Relaxed structures: I41/a SrMoO4(101) on Fd-3m Ge(111)

2 cells of SrMoO4(101) on 5 of Ge(111), with [11-1] along [1-21]; the film is strained by +2.4% and −3.8% in the plane and +0.9% along its normal. The learned potential PET-MAD placed the film on the substrate, for up to three pairs of terminations. DFT then relaxed up to 6 Å on each side of the interface, with the rest of the substrate held and the rest of the film rigid, and the same atoms of each slab alone.

The interface (70 Ge, 5 H, 16 Mo, 64 O and 16 Sr atoms), relaxed in r2SCAN+rVV10:
171
Lattice="0 6.9296 0 -10.002 -3.4648 0 0 0 56" pbc="T T F"
H -7.991 -2.309 6.582
H -9.992 1.156 6.582
H -5.991 1.156 6.582
H -1.99 1.156 6.582
H -3.99 4.621 6.582
Ge -7.993 -2.308 8.124
Ge -9.993 1.157 8.124
Ge -5.992 1.157 8.124
Ge -1.992 1.157 8.124
Ge -3.992 4.622 8.124
Ge -9.994 -1.153 8.903
Ge -5.993 -1.153 8.903
Ge -7.994 2.312 8.903
Ge -3.993 2.312 8.903
Ge -1.992 5.776 8.903
Ge -9.995 -1.154 11.348
Ge -5.994 -1.154 11.348
Ge -7.994 2.31 11.348
Ge -3.993 2.311 11.348
Ge -1.993 5.775 11.348
Ge -7.995 0 12.17
Ge -3.994 0 12.17
Ge -9.995 3.465 12.17
Ge -5.994 3.465 12.17
Ge -1.993 3.465 12.17
Ge -8.002 0 14.619
Ge -4.001 0 14.619
Ge 0 0 14.619
Ge -6.001 3.465 14.619
Ge -2 3.465 14.619
Ge -8.002 -2.31 15.436
Ge -6.001 1.155 15.436
Ge -2 1.155 15.436
Ge -4.001 4.62 15.436
Ge 0 4.62 15.436
Ge -8.002 -2.31 17.886
Ge -6.001 1.155 17.886
Ge -2 1.155 17.886
Ge -4.001 4.62 17.886
Ge 0 4.62 17.886
Ge -6.001 -1.155 18.702
Ge -8.002 2.31 18.702
Ge -4.001 2.31 18.702
Ge 0 2.31 18.702
Ge -2 5.775 18.702
Ge -6.001 -1.155 21.152
Ge -8.002 2.31 21.152
Ge -4.001 2.31 21.152
Ge 0 2.31 21.152
Ge -2 5.775 21.152
Ge -8.002 0 21.969
Ge -4.001 0 21.969
Ge 0 0 21.969
Ge -6.001 3.465 21.969
Ge -2 3.465 21.969
Ge -7.986 0.043 24.424
Ge -3.983 0.026 24.449
Ge -5.998 3.483 24.406
Ge -1.969 3.469 24.419
Ge -0.012 6.915 24.43
Ge -8.009 -2.281 25.137
Ge -3.986 4.617 25.183
Ge -9.989 1.144 25.293
Ge -5.98 1.193 25.265
Ge -1.975 1.186 25.292
Ge -7.968 -2.363 27.568
Ge -4 4.7 27.632
Ge -1.93 1.066 27.787
Ge -6.058 1.246 27.756
Ge -9.987 1.274 27.769
Ge -6.066 -1.089 28.302
Ge -9.889 -1.13 28.458
Ge -3.929 2.343 28.454
Ge -7.971 2.414 28.721
Ge -2.091 5.714 28.704
O -9.596 -1.488 30.412
O -3.82 2.498 30.444
O -4.441 -0.144 30.812
Sr -5.219 4.519 30.922
Sr -0.187 6.367 30.939
O -8.656 1.02 31.38
Mo -3.73 1.126 31.716
O -1.562 4.347 31.733
Mo -8.771 -0.632 31.844
O -6.489 2.658 31.781
O -7.118 -1.219 32.121
O -2.055 0.667 32.072
O -8.951 3.566 32.935
O -3.978 5.108 32.997
O -4.572 1.262 33.273
Mo -7.364 2.798 33.274
Mo -2.332 4.487 33.284
O -9.639 -0.634 33.386
O -7.504 1.219 34.077
O -2.48 2.898 34.05
O -6.357 3.799 34.34
O -1.297 5.511 34.308
Sr -5.856 -0.709 34.394
Sr -0.876 0.978 34.454
Sr -4.436 2.618 35.641
Sr -9.423 0.867 35.664
O -8.924 3.308 35.803
O -3.917 5.044 35.797
O -7.796 -1.069 36.151
O -2.795 0.664 36.151
O -5.666 0.628 36.561
O -0.665 2.361 36.561
Mo -7.941 -2.662 36.918
Mo -2.94 -0.929 36.918
O -6.328 3.573 37.176
O -1.327 5.305 37.176
O -8.12 1.407 37.862
O -3.119 3.14 37.862
Mo -6.51 0.704 38.12
Mo -1.509 2.436 38.12
O -8.788 -2.59 38.477
O -3.787 -0.857 38.477
O -6.661 -0.888 38.889
O -1.66 0.844 38.889
O -5.532 1.661 39.244
O -0.531 3.394 39.244
Sr -5.028 4.089 39.384
Sr -0.027 5.822 39.384
Sr -8.57 -1.187 40.613
Sr -3.569 0.546 40.613
O -8.058 1.241 40.745
O -3.057 2.974 40.745
O -6.943 3.793 41.108
O -1.942 5.526 41.108
O -9.815 -3.172 41.517
O -4.814 -1.439 41.517
Mo -7.088 2.2 41.874
Mo -2.087 3.933 41.874
O -5.475 1.505 42.132
O -0.474 3.237 42.132
O -7.268 -0.66 42.818
O -2.267 1.072 42.818
Mo -5.658 -1.364 43.077
Mo -0.657 0.369 43.077
O -7.936 2.272 43.433
O -2.934 4.005 43.433
O -5.809 3.974 43.845
O -0.808 5.706 43.845
O -9.681 -2.139 44.2
O -4.68 -0.406 44.2
Sr -9.176 0.289 44.341
Sr -4.175 2.022 44.341
Sr -7.727 3.63 45.558
Sr -2.726 5.363 45.558
O -7.287 -0.848 45.71
O -2.286 0.884 45.71
O -6.092 1.711 46.038
O -1.091 3.444 46.038
O -8.962 1.728 46.62
O -3.961 3.461 46.62
Mo -6.258 0.112 46.787
Mo -1.257 1.845 46.787
O -9.637 -2.332 46.99
O -4.636 -0.599 46.99
O -6.584 4.012 47.839
O -1.583 5.744 47.839
Mo -9.899 1.745 48.138
Mo -4.897 3.477 48.138
O -7.007 0.101 48.369
O -2.006 1.834 48.369
O -9.897 0.147 48.865
O -4.896 1.88 48.865
Sr -8.429 -1.793 49.008
Sr -3.428 -0.06 49.008
O -9.234 2.852 49.333
O -4.233 4.584 49.333

The strained slab of I41/a SrMoO4(101) alone (16 Mo, 64 O and 16 Sr atoms), relaxed in r2SCAN+rVV10:
96
Lattice="0 6.9296 0 -10.002 -3.4648 0 0 0 32" pbc="T T F"
O -9.346 -1.628 6.675
O -4.345 0.104 6.675
Sr -5.14 4.741 6.984
Sr -0.139 6.473 6.984
O -8.673 1.068 7.157
O -3.672 2.801 7.157
O -6.561 2.844 7.622
O -1.56 4.577 7.621
Mo -8.673 -0.533 7.877
Mo -3.672 1.2 7.877
O -6.987 -1.073 8.168
O -1.986 0.66 8.168
O -8.935 3.548 9.006
O -3.934 5.28 9.006
Mo -7.312 2.835 9.201
Mo -2.311 4.568 9.201
O -9.612 -0.521 9.394
O -4.611 1.212 9.394
O -7.478 1.233 9.946
O -2.477 2.965 9.946
O -6.288 3.796 10.283
O -1.287 5.529 10.283
Sr -5.843 -0.687 10.456
Sr -0.842 1.045 10.456
Sr -9.392 0.926 11.636
Sr -4.391 2.658 11.636
O -8.896 3.359 11.817
O -3.895 5.091 11.817
O -7.773 -1.012 12.16
O -2.772 0.72 12.16
O -5.643 0.685 12.569
O -0.642 2.417 12.569
Mo -7.918 -2.605 12.927
Mo -2.917 -0.873 12.927
O -6.305 3.629 13.184
O -1.304 5.362 13.184
O -8.097 1.464 13.87
O -3.096 3.196 13.87
Mo -6.487 0.76 14.129
Mo -1.486 2.493 14.129
O -8.765 -2.533 14.486
O -3.764 -0.801 14.486
O -6.638 -0.832 14.897
O -1.637 0.901 14.897
O -5.51 1.718 15.253
O -0.508 3.45 15.253
Sr -5.005 4.146 15.393
Sr -0.004 5.878 15.393
Sr -8.547 -1.13 16.621
Sr -3.546 0.602 16.621
O -8.035 1.298 16.754
O -3.034 3.03 16.754
O -6.92 3.85 17.116
O -1.919 5.582 17.116
O -9.792 -3.115 17.526
O -4.791 -1.383 17.526
Mo -7.066 2.257 17.883
Mo -2.064 3.989 17.883
O -5.452 1.562 18.141
O -0.451 3.294 18.141
O -7.245 -0.604 18.827
O -2.244 1.129 18.827
Mo -5.635 -1.307 19.086
Mo -0.634 0.425 19.086
O -7.913 2.329 19.442
O -2.912 4.061 19.442
O -5.786 4.03 19.854
O -0.785 5.763 19.854
O -9.658 -2.082 20.209
O -4.657 -0.35 20.209
Sr -9.153 0.346 20.349
Sr -4.152 2.078 20.349
Sr -7.704 3.687 21.567
Sr -2.703 5.419 21.567
O -7.264 -0.792 21.719
O -2.263 0.941 21.719
O -6.069 1.768 22.047
O -1.068 3.5 22.047
O -8.939 1.785 22.629
O -3.938 3.517 22.629
Mo -6.235 0.169 22.796
Mo -1.234 1.901 22.796
O -9.614 -2.275 22.998
O -4.613 -0.543 22.998
O -6.561 4.069 23.848
O -1.56 5.801 23.848
Mo -9.876 1.801 24.147
Mo -4.875 3.534 24.147
O -6.984 0.158 24.377
O -1.984 1.89 24.377
O -9.874 0.204 24.873
O -4.873 1.936 24.873
Sr -8.406 -1.736 25.016
Sr -3.405 -0.004 25.016
O -9.211 2.908 25.342
O -4.21 4.64 25.342
